Relaxed structures from a DFT study of the Ga vacancy at the Ga core of the 30° Shockley partial in GaAs (F-43m)

They can include metastable forms and reference structures, such as a clean host or a free molecule. Learned potentials proposed many of the starting structures, and made any amorphous part.

The defect in the dipole's cell (As288Ga287, charge -1), relaxed in r2SCAN:
575
Lattice="21.4436 -19.6645 0.9696 20.3312 19.6645 -0.8532 0 0 16.0337" pbc="T T T"
As 12.493 9.411 -0.357
Ga 28.729 10.213 -0.288
As 17.199 6.134 -0.179
Ga 26.467 6.932 -0.193
As 19.49 9.396 -0.165
As 26.429 9.385 -0.204
Ga 14.825 10.232 -0.24
Ga 21.808 10.206 -0.156
As 14.844 12.695 -0.229
Ga 24.114 13.475 -0.154
As 21.919 2.849 -0.056
Ga 17.267 3.683 -0.109
Ga 24.227 3.661 -0.077
As 24.159 6.117 -0.14
Ga 19.521 6.942 -0.144
As 21.804 12.661 -0.129
Ga 17.176 13.502 -0.148
As 24.135 15.93 -0.085
As 17.236 15.958 -0.08
Ga 19.566 16.784 -0.04
As 12.972 -0.455 0.144
As 19.736 -0.415 0.075
Ga 15.22 0.415 0.06
Ga 22.043 0.397 0.061
Ga 12.989 -2.917 0.288
Ga 26.853 -2.866 0.25
As 29.291 -6.938 0.41
As 31.625 -3.584 0.399
Ga 10.73 -6.307 0.468
Ga 31.617 -6.054 0.503
As 10.758 -3.897 0.474
As 8.393 -7.014 0.593
Ga 6.098 -2.903 0.715
Ga 33.975 -2.789 0.829
As 6.137 -0.428 0.853
Ga 3.897 0.442 0.952
As 41.171 -0.415 1.061
Ga 38.858 0.413 1.084
As 34.124 -0.342 1.192
As 4.217 2.884 1.194
Ga 6.578 3.687 1.263
As 6.634 6.144 1.368
Ga 34.468 3.727 1.471
As 34.517 6.178 1.522
Ga 8.98 6.932 1.559
Ga 11.327 10.259 1.622
As 11.429 2.81 1.685
As 32.162 2.999 1.654
As 13.69 6.132 1.725
Ga 29.91 6.992 1.673
As 29.891 9.434 1.699
As 9.581 -0.621 1.763
Ga 13.746 3.677 1.803
As 27.625 6.128 1.806
Ga 16.019 6.95 1.807
As 15.999 9.407 1.777
As 22.964 9.386 1.845
Ga 18.326 10.218 1.834
Ga 25.275 10.198 1.809
As 25.263 12.651 1.833
As 18.44 2.857 1.921
As 25.391 2.853 1.935
Ga 20.755 3.668 1.936
Ga 27.697 3.666 1.854
As 20.685 6.122 1.87
Ga 23.001 6.931 1.863
As 18.335 12.675 1.858
Ga 20.656 13.49 1.883
Ga 23.02 16.775 1.946
As 30.005 -0.414 2
As 20.704 15.946 1.955
As 16.286 -0.413 2.12
As 23.213 -0.423 2.08
Ga 11.766 0.397 2.077
Ga 18.589 0.409 2.082
Ga 25.511 0.399 2.055
As 18.709 -16.791 2.178
Ga 21.022 -15.964 2.156
As 21.097 -13.507 2.241
As 21.041 -3.687 2.2
Ga 16.412 -2.867 2.221
Ga 23.355 -2.874 2.207
Ga 16.484 -12.676 2.299
Ga 23.416 -12.688 2.256
As 16.497 -10.223 2.33
As 23.444 -10.231 2.289
Ga 18.804 -9.408 2.288
Ga 25.769 -9.416 2.335
As 18.785 -6.955 2.275
As 25.763 -6.961 2.313
Ga 21.097 -6.14 2.262
As 14.118 -3.702 2.308
As 28.051 -3.682 2.299
Ga 30.376 -2.816 2.335
Ga 32.145 0.651 2.341
Ga 14.156 -6.157 2.351
Ga 28.089 -6.134 2.385
Ga 9.555 -3.011 2.405
As 30.448 -10.258 2.488
Ga 11.874 -9.44 2.465
As 11.861 -6.996 2.495
As 32.79 -6.933 2.539
Ga 7.235 -6.206 2.612
Ga 35.13 -6.14 2.741
As 7.25 -3.759 2.665
Ga 7.489 0.414 2.743
As 35.181 -3.684 2.807
Ga 37.535 -2.886 2.908
As 2.817 -0.423 2.955
Ga 0.527 0.42 2.996
As 37.771 -0.432 3.102
Ga 35.485 0.373 3.153
As 7.794 2.827 3.256
As 35.608 2.858 3.431
Ga 33.379 6.983 3.547
Ga 10.168 3.588 3.609
As 10.163 6.072 3.597
Ga 31.09 3.839 3.684
As 31.051 6.257 3.684
Ga 12.493 6.933 3.703
As 12.494 9.405 3.652
Ga 28.738 10.221 3.723
As 17.192 6.128 3.83
Ga 26.473 6.94 3.813
As 19.49 9.396 3.842
As 26.434 9.395 3.805
Ga 14.827 10.221 3.771
As 14.847 12.681 3.787
As 14.931 2.856 3.852
As 28.847 2.857 3.865
Ga 17.259 3.673 3.904
Ga 24.234 3.666 3.931
As 24.165 6.121 3.87
Ga 19.517 6.94 3.865
Ga 21.809 10.209 3.852
As 21.814 12.668 3.877
Ga 17.178 13.489 3.867
Ga 24.128 13.486 3.853
As 17.232 15.945 3.944
As 24.176 15.947 3.92
Ga 28.928 0.377 4.038
As 21.927 2.853 3.954
Ga 19.559 16.774 3.975
As 19.774 -0.416 4.084
As 26.638 -0.424 4.1
Ga 15.064 0.412 4.093
Ga 22.072 0.401 4.076
As 22.176 -16.784 4.152
Ga 17.567 -15.966 4.204
Ga 24.505 -15.954 4.173
As 17.579 -3.689 4.223
As 24.534 -3.693 4.234
Ga 19.883 -2.869 4.196
As 12.736 -0.434 4.2
As 17.634 -13.506 4.285
As 24.579 -13.499 4.263
Ga 19.942 -12.685 4.255
Ga 26.911 -12.685 4.331
As 19.962 -10.227 4.289
Ga 15.347 -9.414 4.346
Ga 22.278 -9.411 4.289
As 15.327 -6.964 4.34
As 22.264 -6.956 4.275
Ga 17.63 -6.142 4.281
Ga 24.586 -6.145 4.302
Ga 12.941 -2.883 4.3
Ga 26.855 -2.869 4.269
As 13.049 -10.243 4.434
As 26.948 -10.224 4.353
As 29.298 -6.934 4.415
As 31.658 -3.585 4.414
Ga 29.283 -9.405 4.464
Ga 10.67 -6.142 4.487
Ga 31.63 -6.065 4.508
As 10.636 -3.661 4.499
As 8.383 -6.994 4.605
Ga 6.165 -2.905 4.717
Ga 34.043 -2.849 4.823
As 6.405 -0.439 4.811
Ga 32.258 0.651 4.836
Ga 4.075 0.416 4.925
As 41.158 -0.426 5.099
Ga 38.875 0.417 5.147
As 34.392 -0.431 5.202
As 4.242 2.873 5.192
Ga 6.591 3.677 5.256
As 6.643 6.138 5.365
Ga 34.516 3.754 5.461
As 34.536 6.195 5.533
As 32.238 2.973 5.641
Ga 8.984 6.931 5.56
Ga 11.328 10.256 5.629
As 11.386 2.787 5.716
As 13.678 6.115 5.739
Ga 29.91 6.997 5.715
As 29.892 9.436 5.719
Ga 13.725 3.652 5.821
As 27.625 6.132 5.816
Ga 16.011 6.938 5.817
As 15.997 9.396 5.788
Ga 18.324 10.21 5.843
Ga 25.272 10.194 5.819
As 25.256 12.645 5.848
As 18.444 2.859 5.928
As 25.392 2.852 5.949
Ga 20.758 3.67 5.944
Ga 27.691 3.673 5.854
As 20.686 6.123 5.878
Ga 23 6.932 5.871
As 22.961 9.385 5.854
As 18.339 12.667 5.869
Ga 20.659 13.487 5.889
Ga 23.028 16.78 5.943
As 30.274 -0.345 6.015
As 20.712 15.944 5.961
As 16.308 -0.419 6.07
As 23.221 -0.42 6.11
Ga 18.603 0.409 6.06
Ga 25.521 0.399 6.099
As 18.717 -16.785 6.193
Ga 21.029 -15.956 6.169
As 21.047 -3.683 6.215
Ga 16.412 -2.872 6.215
Ga 23.363 -2.872 6.222
As 21.099 -13.499 6.251
Ga 16.505 -12.667 6.308
Ga 23.418 -12.676 6.266
As 16.504 -10.216 6.343
As 23.449 -10.22 6.297
Ga 18.811 -9.403 6.3
Ga 25.776 -9.404 6.346
As 18.789 -6.95 6.289
As 25.777 -6.946 6.321
Ga 14.16 -6.162 6.345
Ga 21.102 -6.137 6.274
As 14.12 -3.708 6.286
As 28.082 -3.66 6.305
Ga 30.41 -2.784 6.338
Ga 11.626 0.386 6.272
Ga 11.878 -9.448 6.439
As 11.864 -7.004 6.435
Ga 28.108 -6.12 6.393
As 30.449 -10.259 6.495
As 32.79 -6.935 6.551
Ga 7.227 -6.217 6.635
Ga 9.521 -3.008 6.623
As 7.223 -3.775 6.712
Ga 35.134 -6.158 6.76
As 35.187 -3.703 6.837
Ga 37.535 -2.885 6.933
As 2.863 -0.417 6.905
Ga 7.345 0.434 6.942
Ga 0.571 0.422 6.975
As 37.754 -0.426 7.154
Ga 35.482 0.448 7.214
As 9.514 -0.614 7.252
As 7.755 2.854 7.284
As 35.619 2.899 7.447
Ga 10.146 3.606 7.631
As 10.153 6.084 7.608
Ga 33.383 6.992 7.564
Ga 31.104 3.735 7.68
As 31.08 6.184 7.689
Ga 12.488 6.937 7.713
As 12.492 9.409 7.663
Ga 28.729 10.211 7.739
As 17.197 6.135 7.839
Ga 26.467 6.93 7.829
As 26.429 9.383 7.814
Ga 14.828 10.218 7.782
As 14.851 12.676 7.804
As 14.95 2.854 7.858
As 28.838 2.882 7.88
Ga 17.265 3.684 7.908
Ga 24.233 3.663 7.946
As 24.159 6.117 7.88
Ga 19.519 6.943 7.873
As 19.488 9.396 7.854
Ga 21.806 10.207 7.861
As 21.803 12.662 7.89
Ga 17.182 13.49 7.876
Ga 24.113 13.476 7.864
As 24.133 15.931 7.935
Ga 29.062 0.44 8.013
As 21.924 2.85 7.964
As 17.246 15.945 7.957
Ga 19.576 16.778 7.985
As 19.743 -0.412 8.1
As 26.752 -0.411 8.097
Ga 15.215 0.415 8.077
Ga 22.054 0.398 8.097
As 22.186 -16.783 8.158
Ga 17.593 -15.958 8.225
Ga 24.515 -15.955 8.174
As 17.565 -3.682 8.233
As 24.557 -3.679 8.243
Ga 19.872 -2.864 8.205
As 12.969 -0.456 8.161
As 17.641 -13.499 8.3
As 24.584 -13.499 8.264
Ga 19.95 -12.68 8.268
Ga 26.918 -12.694 8.333
As 19.97 -10.223 8.298
Ga 22.286 -9.405 8.3
As 22.276 -6.949 8.283
Ga 17.62 -6.137 8.291
Ga 24.599 -6.134 8.311
Ga 12.986 -2.918 8.305
Ga 26.887 -2.863 8.283
As 13.03 -10.221 8.444
As 26.95 -10.229 8.36
Ga 15.339 -9.411 8.357
As 15.313 -6.957 8.351
As 29.294 -6.937 8.428
As 31.638 -3.595 8.429
Ga 29.282 -9.409 8.473
Ga 10.728 -6.307 8.485
Ga 31.626 -6.076 8.523
As 10.755 -3.897 8.491
As 8.392 -7.015 8.614
Ga 6.096 -2.901 8.733
Ga 34.006 -2.875 8.836
As 6.135 -0.426 8.873
Ga 3.895 0.443 8.975
As 41.216 -0.423 9.102
As 34.319 -0.431 9.187
Ga 38.924 0.417 9.162
As 4.215 2.885 9.213
Ga 6.576 3.687 9.28
As 6.633 6.144 9.386
Ga 34.549 3.741 9.513
As 34.535 6.188 9.548
Ga 8.979 6.932 9.576
Ga 11.324 10.26 9.641
Ga 32.264 0.648 9.744
As 11.427 2.81 9.701
As 32.228 3.039 9.732
As 13.689 6.133 9.743
Ga 29.924 6.968 9.719
As 29.897 9.416 9.72
As 9.579 -0.621 9.779
Ga 13.744 3.677 9.82
As 27.63 6.128 9.826
Ga 16.018 6.95 9.827
As 15.998 9.406 9.803
Ga 25.273 10.198 9.826
As 25.262 12.651 9.85
As 18.438 2.858 9.937
Ga 27.699 3.671 9.908
As 20.683 6.123 9.887
Ga 22.998 6.933 9.882
As 22.962 9.387 9.862
Ga 18.325 10.216 9.855
As 18.335 12.672 9.885
Ga 20.655 13.488 9.904
As 25.4 2.849 9.955
Ga 20.753 3.67 9.952
As 20.704 15.944 9.983
Ga 23.02 16.774 9.968
As 16.282 -0.414 10.136
As 23.264 -0.415 10.1
As 30.15 -0.395 10.136
Ga 11.763 0.397 10.093
Ga 18.583 0.409 10.098
Ga 25.586 0.398 10.102
As 18.725 -16.784 10.214
Ga 21.036 -15.957 10.182
As 21.053 -3.68 10.215
Ga 16.41 -2.867 10.237
Ga 23.369 -2.867 10.226
As 21.104 -13.501 10.263
Ga 16.503 -12.668 10.323
Ga 23.423 -12.681 10.275
As 16.503 -10.217 10.348
As 23.451 -10.223 10.307
Ga 18.811 -9.403 10.306
As 18.792 -6.949 10.291
As 25.776 -6.948 10.331
Ga 21.105 -6.134 10.279
As 14.117 -3.704 10.324
As 28.083 -3.663 10.328
Ga 25.776 -9.407 10.353
Ga 14.155 -6.159 10.368
Ga 28.105 -6.122 10.409
Ga 9.554 -3.01 10.422
Ga 30.434 -2.847 10.409
As 30.446 -10.258 10.507
Ga 11.876 -9.444 10.482
As 11.86 -6.999 10.51
As 32.784 -6.931 10.569
Ga 7.234 -6.204 10.63
As 7.249 -3.758 10.682
Ga 35.126 -6.144 10.767
Ga 7.489 0.415 10.76
As 35.169 -3.693 10.854
Ga 37.52 -2.886 10.931
As 2.825 -0.425 10.985
Ga 0.537 0.419 11.041
As 37.743 -0.429 11.126
Ga 35.454 0.387 11.327
As 7.794 2.828 11.274
As 35.611 2.878 11.501
Ga 10.169 3.589 11.627
As 10.162 6.074 11.614
Ga 33.378 6.981 11.581
As 31.073 6.192 11.708
Ga 12.492 6.936 11.721
As 12.491 9.409 11.672
Ga 28.74 10.218 11.738
As 17.192 6.128 11.848
Ga 26.473 6.94 11.836
As 26.435 9.394 11.819
Ga 14.822 10.23 11.794
As 14.838 12.692 11.817
As 14.93 2.856 11.868
As 28.848 2.864 11.907
Ga 17.258 3.673 11.92
Ga 31.124 3.753 11.873
As 24.165 6.121 11.883
Ga 19.515 6.94 11.883
As 19.49 9.395 11.862
Ga 21.809 10.209 11.87
As 21.815 12.667 11.896
Ga 17.169 13.499 11.888
Ga 24.129 13.485 11.871
As 24.179 15.945 11.94
As 21.926 2.852 11.965
Ga 24.233 3.666 11.951
As 17.217 15.953 11.971
Ga 19.546 16.776 11.997
As 19.775 -0.416 12.091
As 26.759 -0.404 12.132
Ga 15.06 0.411 12.109
Ga 22.074 0.4 12.079
As 22.178 -16.784 12.18
Ga 17.567 -15.96 12.241
Ga 24.506 -15.953 12.194
As 17.58 -3.689 12.237
As 24.548 -3.681 12.249
Ga 19.883 -2.868 12.209
As 12.734 -0.434 12.216
As 17.638 -13.5 12.312
As 24.579 -13.499 12.283
Ga 19.945 -12.68 12.276
Ga 26.91 -12.685 12.349
As 19.965 -10.223 12.307
Ga 22.281 -9.406 12.307
As 22.271 -6.95 12.291
Ga 17.63 -6.142 12.297
Ga 24.593 -6.136 12.32
Ga 12.94 -2.884 12.316
Ga 26.874 -2.856 12.304
Ga 29.094 0.418 12.253
As 13.047 -10.245 12.449
As 26.946 -10.225 12.372
Ga 15.346 -9.415 12.366
As 15.327 -6.965 12.356
As 29.293 -6.936 12.439
Ga 29.28 -9.404 12.483
Ga 10.671 -6.143 12.502
Ga 31.616 -6.046 12.536
As 10.636 -3.662 12.514
As 31.657 -3.579 12.481
As 8.384 -6.996 12.619
Ga 6.167 -2.904 12.735
Ga 34.032 -2.696 12.827
As 6.412 -0.439 12.831
Ga 4.083 0.415 12.948
As 41.125 -0.423 13.126
As 33.921 -0.258 13.069
Ga 38.824 0.406 13.19
As 4.245 2.873 13.212
Ga 6.593 3.678 13.274
As 6.644 6.139 13.382
Ga 34.375 3.749 13.51
As 34.523 6.193 13.561
Ga 8.984 6.934 13.578
Ga 11.326 10.266 13.648
As 32.228 2.673 13.696
As 11.387 2.787 13.733
Ga 29.921 6.984 13.729
As 29.893 9.428 13.727
Ga 13.726 3.653 13.838
As 13.678 6.116 13.756
As 27.625 6.134 13.832
Ga 16.011 6.941 13.835
As 15.996 9.4 13.806
Ga 25.273 10.193 13.834
As 18.444 2.857 13.942
Ga 27.683 3.675 13.902
As 20.686 6.122 13.893
Ga 23.001 6.931 13.887
As 22.962 9.384 13.87
Ga 18.323 10.213 13.861
As 25.257 12.645 13.864
As 18.337 12.67 13.885
Ga 20.658 13.488 13.906
As 25.383 2.848 13.96
Ga 20.758 3.669 13.957
As 20.709 15.944 13.976
Ga 23.026 16.78 13.959
As 16.307 -0.419 14.083
As 23.213 -0.423 14.104
Ga 18.602 0.408 14.068
Ga 25.514 0.391 14.085
As 18.707 -16.793 14.223
Ga 21.018 -15.96 14.194
As 21.044 -3.686 14.228
Ga 16.413 -2.872 14.23
Ga 23.358 -2.874 14.232
As 30.482 -0.249 14.17
As 21.094 -13.503 14.272
Ga 16.488 -12.67 14.331
Ga 23.412 -12.679 14.285
As 23.444 -10.224 14.315
Ga 18.806 -9.404 14.317
As 18.787 -6.951 14.305
As 25.77 -6.953 14.34
Ga 21.099 -6.138 14.289
As 14.12 -3.708 14.301
As 28.077 -3.667 14.329
Ga 11.628 0.386 14.29
As 16.5 -10.218 14.362
Ga 25.769 -9.408 14.363
Ga 14.16 -6.162 14.361
Ga 28.097 -6.118 14.414
Ga 30.367 -2.678 14.37
As 30.449 -10.256 14.512
Ga 11.876 -9.448 14.455
As 11.864 -7.005 14.45
As 32.782 -6.927 14.571
Ga 7.229 -6.217 14.649
Ga 9.523 -3.009 14.64
As 7.225 -3.775 14.728
Ga 35.111 -6.102 14.772
As 35.145 -3.641 14.845
Ga 37.492 -2.853 14.945
As 2.858 -0.417 14.92
Ga 0.561 0.418 14.987
Ga 7.351 0.435 14.96
As 37.573 -0.39 15.145
Ga 35.201 0.44 15.106
As 9.517 -0.615 15.27
As 7.758 2.855 15.302
As 35.563 2.888 15.455
Ga 10.148 3.607 15.649
Ga 31.121 3.706 15.597
As 10.154 6.085 15.625
Ga 33.356 6.995 15.577
As 31.064 6.169 15.706
Ga 12.489 6.939 15.729
Ga 28.964 0.376 15.928
As 14.952 2.854 15.875
As 28.834 2.856 15.888
As 26.662 -0.421 16.104
As 22.186 -16.787 16.175
Ga 17.536 -15.972 16.237
Ga 24.513 -15.957 16.191
As 17.563 -3.683 16.249
Ga 19.87 -2.867 16.219
As 17.625 -13.51 16.316
As 24.582 -13.502 16.281
Ga 19.933 -12.689 16.284
As 19.961 -10.231 16.315
Ga 22.276 -9.413 16.316
As 22.265 -6.959 16.3
Ga 17.618 -6.138 16.307
Ga 24.584 -6.145 16.326
As 24.533 -3.693 16.258
Ga 26.916 -12.695 16.35
As 26.948 -10.232 16.377
Ga 15.333 -9.411 16.374
As 15.312 -6.957 16.368
As 13.025 -10.217 16.463
Ga 29.28 -9.408 16.489
